Relaxed crystal structures

Zn5O2(AsO4)2 (P-1), no spin, relaxed in r2SCAN+U:
{"group": "P-1", "cell": {"a": 5.279, "b": 6.333, "c": 6.243, "alpha": 100.29, "beta": 97.86, "gamma": 96.2}, "sites": [["Zn", "1a", 0, 0, 0], ["Zn", "2i", 0.1508, 0.6611, 0.2483], ["Zn", "2i", 0.2549, 0.1182, 0.5456], ["As", "2i", 0.4135, 0.6616, 0.7723], ["O", "2i", 0.0222, 0.9451, 0.2834], ["O", "2i", 0.2071, 0.4315, 0.6677], ["O", "2i", 0.2764, 0.3821, 0.1692], ["O", "2i", 0.3142, 0.7952, 0.9957], ["O", "2i", 0.4055, 0.8061, 0.5599]]}
